Relaxed surfaces of WInTaTlO6 (Imma)

Miller indices refer to the conventional cell with roughly a = 7.5 Å, b = 7.5 Å, c = 10.5 Å. A slab's termination, or an adsorbate's site, needn't be the most stable one. Unless it was free, the lattice is the bulk crystal's, which may come from another functional.

A (101) slab (8 In, 48 O, 8 Ta, 8 Tl and 8 W atoms, net moment 4.3 μB), relaxed in r2SCAN with the first 28 atoms held:
80
Lattice="7.4783 0 0 0.068 12.9134 0 0 0 27.1249" pbc="T T F"
W 0 0 11.695
Tl 3.739 0 11.695
Ta 1.887 3.228 11.695
W 5.626 3.228 11.695
Tl 0.034 6.457 11.695
W 3.773 6.457 11.695
W 1.921 9.685 11.695
Ta 5.66 9.685 11.695
O 6.155 1.387 12.018
O 2.45 7.843 12.018
O 1.373 1.334 12.054
O 7.47 3.74 12.054
O 5.146 7.791 12.054
O 3.765 10.197 12.054
O 2.373 3.508 13.588
O 5.146 3.499 13.562
O 3.765 5.905 13.562
O 1.44 9.956 13.562
O 6.146 9.964 13.588
O 7.538 12.362 13.562
In 1.872 1.074 14.751
Tl 5.611 1.074 14.751
Ta 3.758 4.302 14.751
In 7.498 4.302 14.751
Tl 1.906 7.531 14.751
In 5.645 7.531 14.751
In 3.792 10.759 14.751
Ta 7.532 10.759 14.751
O 0.056 2.026 7.266
O 3.527 7.722 7.39
Tl 1.39 11.812 7.734
O 3.747 10.572 7.844
In 2.333 5.923 8.203
In 5.213 12.139 8.263
In 3.728 2.695 8.546
Tl 5.667 5.7 8.524
In 7.477 8.735 8.75
Ta 3.724 8.935 8.734
Ta 0.011 2.122 9.013
O 0.131 0.389 9.748
O 1.536 2.999 9.712
O 5.977 3.05 9.693
O 5.332 9.287 9.74
O 2.165 9.299 9.755
O 3.746 7.006 9.895
O 3.762 2.733 11.256
O 5.094 5.107 11.335
O 0.052 9.129 11.286
O 6.174 11.565 11.319
O 2.387 5.127 11.386
O 1.415 11.474 11.358
O 5.311 5.177 15.809
O 1.598 11.685 15.827
O 0.197 9.239 15.945
O 6.249 11.605 15.915
O 3.97 2.758 15.973
O 2.508 5.035 15.976
O 3.885 11.391 17.521
O 5.131 0.834 17.647
O 0.142 4.886 17.641
Ta 5.655 5.311 17.615
O 1.508 7.226 17.579
O 6.27 7.226 17.642
Ta 1.922 11.791 17.642
W 3.757 2.148 17.737
W 0.099 8.597 18.023
W 5.717 11.818 18.019
O 2.507 0.749 18.092
W 1.964 5.446 18.057
O 6.27 9.999 18.098
O 0.149 12.394 18.114
O 2.526 3.467 18.183
O 5.252 3.533 18.152
O 3.891 5.887 18.154
O 1.577 10.023 18.178
Tl 0.023 2.126 18.88
Tl 3.82 8.609 18.914
O 1.735 5.551 19.741
O 0.196 8.33 19.704
O 5.435 12.002 19.696

A (101) slab (4 In, 24 O, 4 Ta, 4 Tl and 4 W atoms, net moment 3 μB), relaxed in r2SCAN with the first 17 atoms held:
40
Lattice="7.4783 0 0 -3.7732 6.4567 0 0 0 25.6164" pbc="T T F"
O 3.225 1.894 11.335
O -1.929 5.945 11.335
O 0.53 1.842 11.372
W 0 0 11.695
Ta 3.739 0 11.695
Tl -1.887 3.228 11.695
W 1.853 3.228 11.695
O 3.175 4.615 12.018
O 5.634 0.512 12.054
O 0.48 4.562 12.054
O 0.48 0.271 13.562
O 3.253 0.279 13.588
O 1.861 2.677 13.562
Ta 1.867 1.074 14.751
In 5.607 1.074 14.751
In -0.019 4.302 14.751
Tl 3.72 4.302 14.751
Tl 0.339 1.951 7.177
O 5.66 0.626 7.711
O 0.395 4.482 7.711
O 3.326 4.529 7.652
In 3.889 1.806 8.328
In -1.517 5.417 8.328
Ta 1.932 5.329 8.463
O 0.412 6.201 9.884
O 1.86 3.777 9.984
O 3.235 6.174 9.984
O 0.405 1.913 16.018
O 3.153 1.91 15.984
O -1.979 5.999 15.984
O 4.534 3.836 17.605
W 4.022 1.962 17.713
W -1.586 5.223 17.713
Ta 0.326 1.959 17.849
O 3.517 0.128 18.02
O 5.801 1.586 18.222
O -0.363 3.876 18.222
O 0.726 0.15 18.276
O 2.09 2.526 18.276
Tl 2.133 5.213 18.78

A (011) slab (4 In, 24 O, 4 Ta, 4 Tl and 4 W atoms, net moment 2.8 μB), relaxed in r2SCAN with the first 17 atoms held:
40
Lattice="7.4827 0 0 3.7413 6.4752 0 0 0 25.6027" pbc="T T F"
In 3.741 2.14 10.86
W 7.483 2.14 10.86
Tl 5.612 5.377 10.86
Tl 9.353 5.377 10.86
O 1.363 1.342 12
O 6.119 1.342 12
O 7.483 3.667 12.061
O 3.741 1.56 13.541
O 6.119 5.621 13.542
O 8.846 5.621 13.542
Ta 1.871 1.042 13.906
Ta 5.612 1.042 13.906
In 3.741 4.279 13.906
W 7.483 4.279 13.906
O 7.483 0.523 14.27
O 6.119 2.937 14.27
O 8.846 2.937 14.27
O 7.483 3.679 7.175
O 1.412 1.346 7.308
O 6.071 1.346 7.308
In 3.741 0.143 7.642
O 3.741 2.773 7.631
O 5.083 5.085 7.642
O 9.883 5.085 7.642
Ta 5.699 3.167 7.811
Ta 9.266 3.167 7.811
W 3.741 6.444 7.787
O 7.483 0.784 9.512
O 6.062 3.046 9.6
O 8.904 3.046 9.6
O 7.483 4.821 15.631
O 2.34 0.734 15.726
O 5.143 0.734 15.726
In 3.741 6.028 16.747
W 7.483 6.434 17.114
Tl 1.704 2.939 17.281
Tl 5.779 2.939 17.281
O 6.089 5.595 17.854
O 8.876 5.595 17.854
O 3.741 1.548 17.952

A (213) slab (10 In, 60 O, 10 Ta, 10 Tl and 10 W atoms, net moment 6.9 μB), relaxed in r2SCAN with the first 40 atoms held:
100
Lattice="7.4783 0 0 -3.8115 16.2546 0 0 0 27.019" pbc="T T F"
O -1.938 13.951 11.367
In 1.863 6.434 11.507
Ta 5.602 6.434 11.507
Ta -0.043 14.561 11.507
W 3.696 14.561 11.507
O 1.852 15.171 11.647
O 1.891 1.489 12.231
O -0.489 7.625 12.306
O 4.217 7.607 12.285
O 3.167 12.976 12.499
O 0.471 12.941 12.552
In 0.01 3.442 12.721
Tl 3.75 3.442 12.721
Tl -1.895 11.57 12.721
W 1.844 11.57 12.721
O 0.521 10.163 12.943
O 3.217 10.198 12.89
O -3.302 15.514 13.136
O 5.608 5.395 13.211
O -0.529 15.532 13.157
O 1.836 7.969 13.794
Ta 1.897 0.451 13.935
In 5.636 0.451 13.935
W -0.009 8.578 13.935
Ta 3.73 8.578 13.935
O -1.853 9.188 14.075
O 0.512 1.624 14.713
O 3.284 1.642 14.734
O 1.852 11.761 14.659
O -0.538 6.993 14.927
O 4.244 6.958 14.98
Tl 1.878 5.587 15.149
W 5.617 5.587 15.149
In -0.028 13.714 15.149
Tl 3.711 13.714 15.149
O -0.489 4.216 15.318
O 4.294 4.181 15.371
O 0.472 9.531 15.564
O 3.244 9.549 15.585
O -1.908 15.667 15.639
O -1.457 7.995 6.907
Tl 1.696 6.95 7.276
O 3.598 3.016 7.418
In 3.991 0.764 7.503
O 4.239 5.667 7.647
O 1.106 12.509 7.642
Tl -3.58 15.442 7.765
In -0.686 13.629 7.955
O -0.524 5.819 8.149
W 5.299 7.096 8.181
O 1.985 0.926 8.439
O 3.951 8.229 8.647
O 3.364 11.21 8.616
W 3.769 4.08 8.797
O 5.72 3.586 8.945
O 1.886 4.738 8.87
Ta 2.083 12.385 9.211
Ta -0.035 4.363 9.256
In 4.89 10.128 9.563
O 3.232 13.82 9.728
O -1.409 7.481 9.887
O 0.431 13.613 9.896
O 0.544 2.612 10.038
Tl 0.676 9.058 9.991
O 3.217 2.696 10.072
W 1.923 1.262 10.248
O 4.377 5.389 10.421
Tl 5.693 1.386 10.495
O -3.266 16.169 10.494
O -0.519 16.205 10.532
O 1.682 11.333 10.794
O -0.348 5.187 10.888
In -1.903 10.668 16.22
Ta 0.033 2.555 16.336
W 3.724 2.6 16.318
O 5.622 2.052 16.353
O 1.915 3.256 16.541
Ta 1.871 10.623 16.452
O 5.692 5.91 17.099
O 0.319 11.828 17.176
O 3.328 1.04 17.329
O 0.538 1.01 17.433
O 3.104 11.806 17.415
O -0.265 14.59 17.64
In 3.415 7.91 17.713
W -1.887 16.006 17.718
O 1.802 9.452 17.895
O -3.147 14.531 17.929
Tl -0.389 8.094 18.017
O 4.05 3.539 18.134
O -0.275 3.564 18.115
Ta 5.621 4.574 18.427
Ta 0.015 13.02 18.545
Tl 5.496 0.256 18.584
In 1.901 4.569 18.774
W 3.788 12.967 18.752
O -1.734 12.604 19.197
O 1.752 13.143 19.283
O -1.589 16.11 19.416
O 5.64 5.366 19.98

A (100) slab (6 In, 36 O, 6 Ta, 6 Tl and 6 W atoms, net moment 3.3 μB), relaxed in r2SCAN with the first 28 atoms held:
60
Lattice="7.4443 0 0 0 10.5969 0 0 0 26.124" pbc="T T F"
O 4.196 3.991 11.191
O 6.97 3.991 11.191
O 0.474 6.606 11.191
O 3.248 6.606 11.191
Tl 1.861 2.649 11.699
Ta 5.583 2.649 11.699
Ta 1.861 7.948 11.699
Tl 5.583 7.948 11.699
O 4.196 1.308 12.206
O 6.97 1.308 12.206
O 0.474 9.289 12.206
O 3.248 9.289 12.206
W 0 0 13.569
W 3.722 0 13.569
O 1.861 0.56 13.569
O 5.583 3.283 13.569
In 0 5.298 13.569
In 3.722 5.298 13.569
O 1.861 7.314 13.569
O 5.583 10.037 13.569
O 4.196 1.308 14.933
O 6.97 1.308 14.933
O 0.474 9.289 14.933
O 3.248 9.289 14.933
Tl 1.861 2.649 15.44
Ta 5.583 2.649 15.44
Ta 1.861 7.948 15.44
Tl 5.583 7.948 15.44
O 5.581 1.796 6.894
O 1.859 8.801 6.894
Tl 1.862 2.431 7.648
Tl 5.584 8.166 7.648
Ta 5.583 2.916 8.236
Ta 1.861 7.681 8.236
O 3.991 3.931 8.328
O 7.176 3.928 8.329
O 0.269 6.666 8.328
O 3.454 6.669 8.329
O 1.862 4.839 9.732
O 5.584 5.758 9.732
O 5.58 1.887 9.843
W 0.001 5.298 9.803
W 3.723 5.299 9.803
O 1.857 8.71 9.843
In 0.005 0.001 9.905
In 3.727 10.596 9.905
O 4.171 3.937 15.999
O 0.449 6.66 15.999
O 6.986 3.841 16.186
O 3.264 6.755 16.186
O 5.457 1.867 17.136
O 1.9 4.732 17.062
O 5.622 5.865 17.062
O 1.735 8.73 17.136
W 0.151 5.275 17.208
W 3.873 5.322 17.208
In 0.889 0.012 17.51
In 4.612 10.585 17.51
O 3.761 5.148 18.899
O 0.039 5.449 18.899
